Relaxed structures: P21/c Sr2B2O5(001) on F-43m AlSb(110)

2 cells of Sr2B2O5(001) on 3 of AlSb(110), with [100] along [1-1-2]; the film is strained by +0.1% and −2.2% in the plane and +1.1% along its normal. The learned potential PET-MAD placed the film on the substrate, for up to three pairs of terminations. DFT then relaxed up to 6 Å on each side of the interface, with the rest of the substrate held and the rest of the film rigid, and the same atoms of each slab alone.

The interface (33 Al, 32 B, 80 O, 33 Sb and 32 Sr atoms), relaxed in r2SCAN+rVV10:
210
Lattice="4.3594 6.1652 0 -8.7189 6.1652 0 0 0 60.48" pbc="T T F"
Sb -2.184 1.735 7.13
Sb -6.543 7.9 7.13
Sb -2.184 7.9 7.13
Al -0.007 0.486 7.94
Al -4.366 6.652 7.94
Al -0.007 6.652 7.94
Al -2.177 3.056 9.458
Al -6.537 9.221 9.458
Al -2.177 9.221 9.458
Sb -4.357 4.606 9.596
Sb 0.002 4.606 9.596
Sb -4.357 10.772 9.596
Sb -2.178 1.57 11.71
Sb -6.538 7.736 11.71
Sb -2.178 7.736 11.71
Al -0.001 0.021 11.756
Al -4.36 6.186 11.756
Al -0.001 6.186 11.756
Al -2.18 3.083 13.913
Al 2.18 3.083 13.913
Sb -4.359 4.624 13.913
Sb 0 4.624 13.913
Al -2.18 9.248 13.913
Sb -4.359 10.789 13.913
Al 0 0 16.093
Sb -2.18 1.541 16.093
Al -4.359 6.165 16.093
Al 0 6.165 16.093
Sb -6.539 7.707 16.093
Sb -2.18 7.707 16.093
Al -2.18 3.083 18.272
Al 2.18 3.083 18.272
Sb -4.359 4.624 18.272
Sb 0 4.624 18.272
Al -2.18 9.248 18.272
Sb -4.359 10.789 18.272
Al 0 0 20.452
Sb -2.18 1.541 20.452
Al -4.359 6.165 20.452
Al 0 6.165 20.452
Sb -6.539 7.707 20.452
Sb -2.18 7.707 20.452
Al -2.18 3.083 22.632
Al 2.18 3.083 22.632
Sb -4.359 4.624 22.632
Sb 0 4.624 22.632
Al -2.18 9.248 22.632
Sb -4.359 10.789 22.632
Al -0.019 6.182 24.757
Sb -6.541 7.671 24.78
Sb -2.187 7.741 24.816
Sb 2.183 7.677 24.761
Al -4.348 6.154 24.85
Al -4.362 12.278 24.892
Sb 0.005 4.473 26.835
Al -2.266 3.093 26.878
Al -6.486 9.14 26.985
Al -2.164 9.31 26.981
Sb -4.36 4.701 27.104
Sb -4.382 10.784 27.164
Al -0.055 6.617 28.264
Sb -2.236 1.619 29.055
Sb -6.593 7.797 29.226
Sb -2.103 7.886 29.201
Al -4.292 6.37 29.267
Al -0.103 0.11 29.353
O -4.27 6.099 31.055
O -4.574 11.786 31.077
Sr -4.217 9.236 31.51
Sr 0.148 6.358 31.657
O -4.18 2.98 31.756
O -2.07 5.419 31.76
Sr -1.685 3.061 31.952
B -3.352 5.627 32.006
O 0.768 4.016 32.098
Sr -6.466 6.105 32.14
B 3.365 5.804 32.27
O 2.453 6.748 32.473
B -0.892 9.041 32.531
O -6.17 8.535 32.57
O -2.037 9.8 32.617
B 1.317 2.922 32.659
O -3.926 5.523 33.315
O -4.94 11.045 33.253
O -0.776 7.879 33.42
O 0.365 2.202 33.501
O -2.525 3.705 34.247
B -3.587 4.542 34.344
O -7.045 6.583 34.517
B -5.578 10.575 34.478
B 0.614 1.265 34.553
B -1.343 7.377 34.6
O 2.017 4.946 34.989
Sr 1.67 7.378 34.966
O -4.883 9.617 35.137
Sr -2.547 10.334 35.088
O -0.609 6.397 35.189
O -2.416 7.921 35.212
Sr -0.291 4.049 35.352
O -4.447 4.587 35.402
Sr -4.737 7.193 35.371
O -0.287 1.373 35.559
O 1.177 7.82 37.381
O -3.183 10.902 37.381
Sr -1.437 7.092 37.464
Sr -5.796 10.175 37.464
O 0.578 3.509 37.703
O -1.482 4.638 37.653
O -3.781 6.592 37.703
O -5.842 7.721 37.653
Sr 0.504 1.002 37.828
Sr -3.856 4.085 37.828
B -0.614 3.815 38.27
B -4.974 6.898 38.27
B 1.459 6.962 38.4
B -2.9 10.045 38.4
O 2.599 6.252 38.56
O -1.761 9.334 38.56
O 0.367 6.827 39.326
O -3.992 9.91 39.326
O -0.883 3.095 39.467
O -5.242 6.177 39.467
O -3.111 3.677 40.231
O -7.471 6.76 40.231
B -1.974 2.963 40.392
B -6.334 6.045 40.392
B 0.101 6.109 40.524
B -4.258 9.192 40.524
Sr 3.341 5.838 40.962
Sr -1.018 8.921 40.962
O 0.97 5.284 41.136
O -1.087 6.417 41.097
O -3.39 8.367 41.136
O -5.447 9.499 41.097
Sr 0.924 2.833 41.327
Sr -3.436 5.916 41.327
O -1.697 2.103 41.411
O -6.057 5.185 41.411
O -0.432 8.512 43.347
O -4.792 11.594 43.347
Sr -0.233 5.83 43.432
Sr -4.593 8.912 43.432
O -2.554 4.94 43.596
O -6.914 8.023 43.596
O 0.096 3.473 43.682
O -4.264 6.555 43.682
Sr -2.258 2.537 43.794
Sr -6.617 5.62 43.794
B 0.767 2.43 44.233
B -3.593 5.513 44.233
B 3.033 5.422 44.371
B -1.327 8.505 44.371
O 2.006 6.286 44.54
O -2.354 9.369 44.54
O -1.11 7.419 45.288
O -5.469 10.501 45.288
O 0.194 1.941 45.439
O -4.165 5.024 45.439
O -2.922 3.073 46.188
O -7.281 6.155 46.188
B 0.411 0.854 46.356
B -3.949 3.937 46.356
B 2.679 3.844 46.492
B -1.681 6.927 46.492
Sr 1.344 6.819 46.935
Sr -3.015 9.901 46.935
O -1.013 5.88 47.037
O -5.372 8.963 47.037
O 1.644 4.417 47.136
O -2.716 7.5 47.136
Sr -0.681 3.527 47.295
Sr -5.041 6.61 47.295
O -0.482 0.847 47.381
O -4.842 3.93 47.381
O 0.737 7.256 49.301
O -3.622 10.339 49.301
Sr -1.818 6.55 49.386
Sr -6.178 9.632 49.386
O 0.202 2.947 49.613
O -1.869 4.09 49.594
O -4.158 6.029 49.613
O -6.229 7.172 49.594
Sr 0.125 0.437 49.755
Sr -4.235 3.519 49.755
B -0.995 3.25 50.183
B -5.354 6.333 50.183
B 1.038 6.437 50.351
B -3.322 9.52 50.351
O 2.197 5.738 50.49
O -2.163 8.821 50.49
O -0.032 6.353 51.302
O -4.391 9.435 51.302
O -1.271 2.502 51.35
O -5.63 5.585 51.35
O -3.482 3.054 52.215
O -7.841 6.136 52.215
B -2.316 2.36 52.355
B -6.676 5.443 52.355
B -0.317 5.551 52.485
B -4.676 8.634 52.485
Sr 2.89 5.272 52.81
Sr -1.47 8.355 52.81
O 0.566 4.635 52.9
O -3.794 7.718 52.9
Sr 0.543 2.276 53.104
Sr -3.816 5.359 53.104
O -1.489 5.886 53.061
O -5.848 8.968 53.061
O -1.92 1.542 53.349
O -6.279 4.624 53.349

The strained slab of P21/c Sr2B2O5(001) alone (32 B, 80 O and 32 Sr atoms), relaxed in r2SCAN+rVV10:
144
Lattice="4.3594 6.1652 0 -8.7189 6.1652 0 0 0 35.84" pbc="T T F"
O 0.011 8.91 6.95
O -4.349 11.993 6.95
O 0.421 3.971 7.239
Sr 0.14 6.338 7.205
O -3.939 7.054 7.239
Sr -4.22 9.42 7.205
O -2.075 5.53 7.402
O -6.435 8.613 7.402
Sr -1.899 3.13 7.491
Sr -6.259 6.213 7.491
B 1.127 2.977 7.819
B -3.233 6.059 7.819
B 3.464 5.927 7.944
B -0.895 9.009 7.944
O 2.421 6.795 8.085
O -1.939 9.877 8.085
O 0.464 2.443 9.001
O -3.896 5.526 9.001
O -0.674 7.983 8.954
O -5.033 11.066 8.954
O -2.561 3.639 9.812
O -6.92 6.721 9.812
B -3.615 4.49 9.95
B 0.744 1.407 9.95
B 3.07 4.389 10.118
B -1.29 7.472 10.118
Sr 1.737 7.355 10.543
Sr -2.622 10.437 10.543
O 1.985 4.935 10.707
O -0.604 6.444 10.687
O -2.375 8.017 10.707
O -4.963 9.526 10.687
Sr -0.315 4.069 10.914
Sr -4.674 7.151 10.914
O -0.131 1.41 10.996
O -4.49 4.493 10.996
O 1.16 7.811 12.919
O -3.2 10.894 12.919
Sr -1.454 7.084 13.002
Sr -5.813 10.166 13.002
O 0.561 3.501 13.241
O -1.499 4.63 13.191
O -3.798 6.584 13.241
O -5.859 7.713 13.191
Sr 0.487 0.994 13.366
Sr -3.873 4.077 13.366
B -0.631 3.807 13.809
B -4.991 6.889 13.809
B 1.442 6.954 13.938
B -2.917 10.037 13.938
O 2.582 6.244 14.098
O -1.778 9.326 14.098
O 0.35 6.819 14.864
O -4.009 9.902 14.864
O -0.9 3.086 15.005
O -5.259 6.169 15.005
O -3.128 3.669 15.769
O -7.488 6.752 15.769
B -1.991 2.955 15.931
B -6.351 6.037 15.931
B 0.084 6.101 16.062
B -4.275 9.184 16.062
Sr 3.324 5.83 16.5
Sr -1.035 8.913 16.5
O -1.104 6.409 16.636
O -5.464 9.491 16.636
O 0.953 5.276 16.674
O -3.407 8.358 16.674
O -1.714 2.094 16.949
Sr 0.907 2.825 16.866
O -6.074 5.177 16.949
Sr -3.453 5.907 16.866
O -0.449 8.504 18.885
O -4.809 11.586 18.885
Sr -0.25 5.822 18.97
Sr -4.61 8.904 18.97
O -2.571 4.932 19.134
O -6.931 8.014 19.134
O 0.079 3.464 19.22
O -4.281 6.547 19.22
Sr -2.275 2.529 19.332
Sr -6.634 5.612 19.332
B 0.75 2.422 19.771
B -3.61 5.504 19.771
B 3.016 5.414 19.909
B -1.344 8.497 19.909
O 1.989 6.278 20.078
O -2.371 9.36 20.078
O -1.127 7.411 20.826
O -5.486 10.493 20.826
O 0.177 1.933 20.977
O -4.182 5.015 20.977
O -2.939 3.065 21.726
O -7.298 6.147 21.726
B 0.394 0.846 21.894
B -3.966 3.928 21.894
B 2.662 3.836 22.03
B -1.698 6.919 22.03
Sr 1.327 6.81 22.473
Sr -3.032 9.893 22.473
O -1.03 5.872 22.575
O -5.389 8.954 22.575
O 1.627 4.409 22.674
O -2.733 7.492 22.674
Sr -0.698 3.519 22.833
Sr -5.058 6.602 22.833
O -0.499 0.839 22.919
O -4.859 3.922 22.919
O 0.72 7.248 24.839
O -3.639 10.33 24.839
Sr -1.835 6.542 24.924
Sr -6.195 9.624 24.924
O -1.886 4.081 25.132
O -6.246 7.164 25.132
O 0.185 2.939 25.151
O -4.175 6.021 25.151
Sr 0.108 0.428 25.293
Sr -4.252 3.511 25.293
B -1.012 3.242 25.721
B -5.371 6.325 25.721
B 1.021 6.429 25.889
B -3.339 9.511 25.889
O 2.18 5.73 26.028
O -2.18 8.813 26.028
O -0.049 6.345 26.84
O -4.408 9.427 26.84
O -1.288 2.494 26.889
O -5.647 5.576 26.889
O -3.498 3.046 27.753
O -7.858 6.128 27.753
B -2.333 2.352 27.893
B -6.693 5.435 27.893
B -0.334 5.543 28.023
B -4.693 8.626 28.023
Sr 2.873 5.264 28.348
Sr -1.487 8.347 28.348
O 0.549 4.627 28.438
O -3.811 7.71 28.438
Sr 0.526 2.268 28.642
Sr -3.833 5.351 28.642
O -1.506 5.877 28.599
O -5.865 8.96 28.599
O -1.937 1.534 28.887
O -6.296 4.616 28.887
